Relaxed structures: I4/mmm Rb2CaH4(001) on Pn-3m Cu2O(111)

5 cells of Rb2CaH4(001) on 3 of Cu2O(111), with [1-10] along [10-1]; the film is strained by −1.2% and −4.9% in the plane and +1.2% along its normal. The learned potential PET-MAD placed the film on the substrate, for up to three pairs of terminations. DFT then relaxed up to 6 Å on each side of the interface, with the rest of the substrate held and the rest of the film rigid, and the same atoms of each slab alone.

The interface (15 Ca, 108 Cu, 60 H, 54 O and 30 Rb atoms), relaxed in r2SCAN+rVV10:
267
Lattice="5.996 0 0 -2.998 15.578 0 0 0 56" pbc="T T F"
O 2.999 1.243 6.763
O 0.001 6.436 6.763
O 2.999 11.629 6.763
Cu 1.519 0.443 7.417
Cu 4.487 0.474 7.433
Cu 2.973 2.923 7.429
Cu 4.517 5.636 7.417
Cu 1.489 5.667 7.433
Cu -0.025 8.116 7.429
Cu 1.519 10.828 7.417
Cu -1.509 10.86 7.433
Cu 2.973 13.308 7.429
Cu 0.066 2.376 7.646
Cu 3.064 7.569 7.646
Cu 0.066 12.761 7.646
O 2.997 4.708 7.919
O -0.001 9.9 7.919
O 2.997 15.093 7.919
O -0.016 3.453 9.208
O 2.982 8.646 9.208
O -0.016 13.838 9.208
Cu 3.002 4.97 9.758
Cu -0.008 5.177 9.787
Cu 0.005 10.162 9.758
Cu 2.99 10.37 9.787
Cu 3.002 15.355 9.758
Cu -0.008 15.562 9.787
Cu 1.473 2.617 9.88
Cu 4.5 2.603 9.873
Cu 1.502 7.796 9.873
Cu 4.471 7.809 9.88
Cu -1.496 12.989 9.873
Cu 1.473 13.002 9.88
O 2.985 1.713 10.394
O -0.013 6.906 10.394
O 2.985 12.098 10.394
O 0 0 11.592
O 2.998 5.193 11.592
O 0 10.385 11.592
Cu 0 1.731 12.204
Cu 2.998 1.731 12.204
Cu 1.499 4.327 12.204
Cu 4.497 4.327 12.204
Cu 0 6.923 12.204
Cu 2.998 6.923 12.204
Cu -1.499 9.52 12.204
Cu 1.499 9.52 12.204
Cu 0 12.116 12.204
Cu 2.998 12.116 12.204
Cu -1.499 14.713 12.204
Cu 1.499 14.713 12.204
O 0 3.462 12.816
O 2.998 8.654 12.816
O 0 13.847 12.816
O 2.998 1.731 14.04
O 0 6.923 14.04
O 2.998 12.116 14.04
Cu 1.499 0.865 14.652
Cu 4.497 0.865 14.652
Cu 0 3.462 14.652
Cu 2.998 3.462 14.652
Cu 1.499 6.058 14.652
Cu 4.497 6.058 14.652
Cu 0 8.654 14.652
Cu 2.998 8.654 14.652
Cu -1.499 11.251 14.652
Cu 1.499 11.251 14.652
Cu 0 13.847 14.652
Cu 2.998 13.847 14.652
O 0 0 15.264
O 2.998 5.193 15.264
O 0 10.385 15.264
O 0 3.462 16.488
O 2.998 8.654 16.488
O 0 13.847 16.488
Cu 0 0 17.1
Cu 2.998 0 17.1
Cu 1.499 2.596 17.1
Cu 4.497 2.596 17.1
Cu 0 5.193 17.1
Cu 2.998 5.193 17.1
Cu -1.499 7.789 17.1
Cu 1.499 7.789 17.1
Cu 0 10.385 17.1
Cu 2.998 10.385 17.1
Cu -1.499 12.982 17.1
Cu 1.499 12.982 17.1
O 2.998 1.731 17.712
O 0 6.923 17.712
O 2.998 12.116 17.712
O 0 0 18.936
O 2.998 5.193 18.936
O 0 10.385 18.936
Cu 0 1.731 19.548
Cu 2.998 1.731 19.548
Cu 1.499 4.327 19.548
Cu 4.497 4.327 19.548
Cu 0 6.923 19.548
Cu 2.998 6.923 19.548
Cu -1.499 9.52 19.548
Cu 1.499 9.52 19.548
Cu 0 12.116 19.548
Cu 2.998 12.116 19.548
Cu -1.499 14.713 19.548
Cu 1.499 14.713 19.548
O 0 3.462 20.16
O 2.998 8.654 20.16
O 0 13.847 20.16
O 2.998 1.731 21.384
O 0 6.923 21.384
O 2.998 12.116 21.384
Cu 1.499 0.865 21.996
Cu 4.497 0.865 21.996
Cu 0 3.462 21.996
Cu 2.998 3.462 21.996
Cu 1.499 6.058 21.996
Cu 4.497 6.058 21.996
Cu 0 8.654 21.996
Cu 2.998 8.654 21.996
Cu -1.499 11.251 21.996
Cu 1.499 11.251 21.996
Cu 0 13.847 21.996
Cu 2.998 13.847 21.996
O 5.995 0 22.593
O 2.999 5.193 22.597
O 0 10.385 22.592
O -0.08 3.482 23.817
O 3.035 8.668 23.818
O 0.011 13.835 23.812
Cu 2.957 0.011 24.409
Cu 5.89 0.002 24.422
Cu 1.431 2.591 24.411
Cu 4.409 2.603 24.443
Cu 2.954 5.173 24.43
Cu -1.447 7.79 24.432
Cu 1.518 7.785 24.428
Cu 0.107 10.401 24.421
Cu 3.048 10.418 24.437
Cu -1.531 12.979 24.402
Cu -0.041 5.22 24.465
Cu 1.531 12.977 24.46
O 2.917 1.727 25.088
O 0.031 6.937 25.139
O 3.013 12.121 25.168
O 5.846 0.018 26.258
O 2.854 5.144 26.264
O 0.203 10.445 26.258
Cu -0.043 12.273 26.446
Cu 1.288 4.177 26.541
Cu -1.535 14.69 26.464
Cu -0.131 1.828 26.639
Cu 2.99 6.95 26.601
Cu -1.349 9.508 26.602
Cu 4.406 4.287 26.736
Cu 1.759 9.539 26.653
Cu 1.297 14.735 26.726
Cu 2.48 1.71 26.933
Cu 0.303 7.315 26.979
Cu 3.401 11.889 27.028
O 3.203 8.632 27.275
O -0.157 13.857 27.364
O -0.148 3.467 27.473
H 2.138 1.713 28.42
H 0.491 7.545 28.476
H 3.62 11.809 28.557
Rb 0.885 11.965 29.304
Rb 1.143 5.039 29.467
Rb -1.69 14.751 29.498
Rb 4.48 2.219 29.591
Rb 4.061 8.11 29.665
H 4.064 5.217 29.845
H 1.44 14.767 29.868
H -0.333 10.003 31.717
H 2.683 9.883 31.899
H -0.415 13.087 31.859
H 2.622 0.584 32.046
H -0.245 3.748 31.964
Ca 4.146 5.266 32.017
H 2.584 6.837 32.044
Ca 1.186 14.649 32.014
H 2.706 3.655 32.13
H -0.423 6.927 32.13
Ca 1.116 8.401 32.098
Ca -1.89 11.515 32.05
H 5.654 0.681 32.154
Ca 1.199 2.159 32.192
H 2.579 12.981 32.191
Rb 4.147 2.164 34.257
Rb 1.149 5.279 34.257
Rb 4.147 8.395 34.257
Rb 1.149 11.511 34.257
Rb -1.849 14.626 34.257
H 1.15 2.167 34.363
H 4.148 5.282 34.363
H 1.15 8.398 34.363
H -1.848 11.513 34.363
H 1.15 14.629 34.363
H 4.147 2.167 37.164
H 1.149 5.283 37.164
H 4.148 8.399 37.164
H 1.15 11.514 37.164
H -1.848 14.63 37.164
Rb 1.148 2.163 37.268
Rb 4.146 5.279 37.268
Rb 1.148 8.395 37.268
Rb -1.85 11.51 37.268
Rb 1.148 14.626 37.268
H 2.655 0.601 39.484
H 5.642 0.605 39.487
Ca 4.146 2.165 39.485
H -0.343 3.716 39.484
H 2.644 3.72 39.487
Ca 1.148 5.28 39.485
H -0.354 6.836 39.487
H 2.655 6.832 39.484
Ca 4.146 8.396 39.485
H -0.343 9.947 39.484
H 2.644 9.951 39.487
Ca 1.148 11.511 39.485
H -0.354 13.067 39.487
H 2.655 13.063 39.484
Ca -1.85 14.627 39.485
Rb 1.149 2.164 41.702
Rb 4.147 5.279 41.702
Rb 1.149 8.395 41.702
Rb -1.849 11.511 41.702
Rb 1.149 14.626 41.702
H 4.148 2.167 41.807
H 1.15 5.282 41.807
H 4.148 8.398 41.807
H 1.15 11.513 41.807
H -1.848 14.629 41.807
H 1.149 2.167 44.609
H 4.147 5.283 44.609
H 1.15 8.399 44.609
H -1.848 11.514 44.609
H 1.149 14.63 44.609
Rb 4.146 2.163 44.713
Rb 1.148 5.279 44.713
Rb 4.146 8.395 44.713
Rb 1.148 11.51 44.713
Rb -1.85 14.626 44.713
H 2.648 0.609 46.905
H 5.647 0.605 46.903
Ca 1.148 2.164 46.92
H -0.35 3.724 46.905
H 2.649 3.721 46.903
Ca 4.146 5.279 46.92
H -0.349 6.836 46.903
H 2.648 6.84 46.905
Ca 1.148 8.395 46.92
H -0.35 9.956 46.905
H 2.649 9.952 46.903
Ca -1.85 11.51 46.92
H -0.349 13.067 46.903
H 2.648 13.071 46.905
Ca 1.148 14.626 46.92
H 1.155 2.157 49.228
Rb 4.147 2.16 49.156
Rb 1.149 5.275 49.156
H 4.153 5.272 49.228
H 1.155 8.388 49.228
Rb 4.148 8.391 49.156
H -1.843 11.503 49.228
Rb 1.149 11.506 49.156
Rb -1.849 14.622 49.156
H 1.155 14.619 49.228

The strained slab of I4/mmm Rb2CaH4(001) alone (15 Ca, 60 H and 30 Rb atoms), relaxed in r2SCAN+rVV10:
105
Lattice="5.996 0 0 -2.998 15.578 0 0 0 33.6" pbc="T T F"
H 1.141 2.185 7.055
Rb 4.133 2.188 7.12
Rb 1.14 5.309 7.127
H 4.141 5.303 7.055
H 1.139 8.412 7.059
Rb 4.137 8.423 7.128
H -1.855 11.532 7.055
Rb 1.143 11.529 7.127
H 1.134 14.646 7.055
Rb -1.861 14.655 7.129
H 5.66 0.605 9.38
H 2.659 0.66 9.381
Ca 1.137 2.192 9.365
H -0.376 3.739 9.383
H 2.623 3.761 9.381
Ca 4.133 5.307 9.367
H -0.365 6.867 9.387
H 2.629 6.861 9.384
Ca 1.139 8.422 9.369
H -0.342 10.002 9.383
H 2.659 9.959 9.381
Ca -1.861 11.541 9.366
H -0.391 13.125 9.39
H 2.604 13.069 9.377
Ca 1.137 14.656 9.366
Rb 4.135 2.192 11.574
Rb 1.137 5.307 11.574
Rb 4.135 8.423 11.574
Rb 1.137 11.539 11.574
Rb -1.861 14.654 11.574
H 1.138 2.195 11.68
H 4.136 5.31 11.68
H 1.138 8.426 11.68
H -1.86 11.541 11.68
H 1.138 14.657 11.68
H 4.136 2.196 14.481
H 1.137 5.311 14.481
H 4.135 8.427 14.481
H 1.138 11.542 14.481
H -1.861 14.658 14.481
Rb 1.136 2.192 14.585
Rb 4.134 5.307 14.585
Rb 1.136 8.423 14.585
Rb -1.862 11.538 14.585
Rb 1.136 14.654 14.585
H 2.643 0.628 16.801
H 5.63 0.633 16.804
Ca 4.134 2.193 16.802
H -0.355 3.744 16.801
H 2.632 3.748 16.804
Ca 1.136 5.308 16.802
H -0.366 6.864 16.804
H 2.643 6.86 16.801
Ca 4.134 8.424 16.802
H -0.355 9.975 16.801
H 2.632 9.979 16.804
Ca 1.136 11.539 16.802
H -0.366 13.095 16.804
H 2.643 13.091 16.801
Ca -1.862 14.655 16.802
Rb 1.137 2.192 19.019
Rb 4.135 5.307 19.019
Rb 1.137 8.423 19.019
Rb -1.861 11.539 19.019
Rb 1.137 14.654 19.019
H 4.136 2.195 19.124
H 1.138 5.31 19.124
H 4.136 8.426 19.124
H 1.138 11.541 19.124
H -1.86 14.657 19.124
H 1.137 2.196 21.926
H 4.136 5.311 21.926
H 1.137 8.427 21.926
H -1.86 11.542 21.926
H 1.138 14.658 21.926
Rb 4.134 2.192 22.03
Rb 1.136 5.307 22.03
Rb 4.134 8.423 22.03
Rb 1.136 11.538 22.03
Rb -1.862 14.654 22.03
H 2.636 0.637 24.222
H 5.635 0.633 24.22
Ca 1.136 2.192 24.238
H 2.637 3.749 24.22
H -0.362 3.753 24.222
Ca 4.134 5.307 24.238
H -0.361 6.864 24.22
H 2.636 6.868 24.222
Ca 1.136 8.423 24.238
H -0.362 9.984 24.222
H 2.637 9.98 24.22
Ca -1.862 11.538 24.238
H -0.361 13.095 24.22
H 2.636 13.099 24.222
Ca 1.136 14.654 24.238
H 1.143 2.184 26.545
Rb 4.136 2.188 26.473
Rb 1.137 5.303 26.473
H 4.141 5.3 26.545
H 1.143 8.416 26.545
Rb 4.136 8.419 26.473
H -1.855 11.531 26.545
Rb 1.138 11.534 26.473
Rb -1.861 14.65 26.473
H 1.143 14.647 26.545
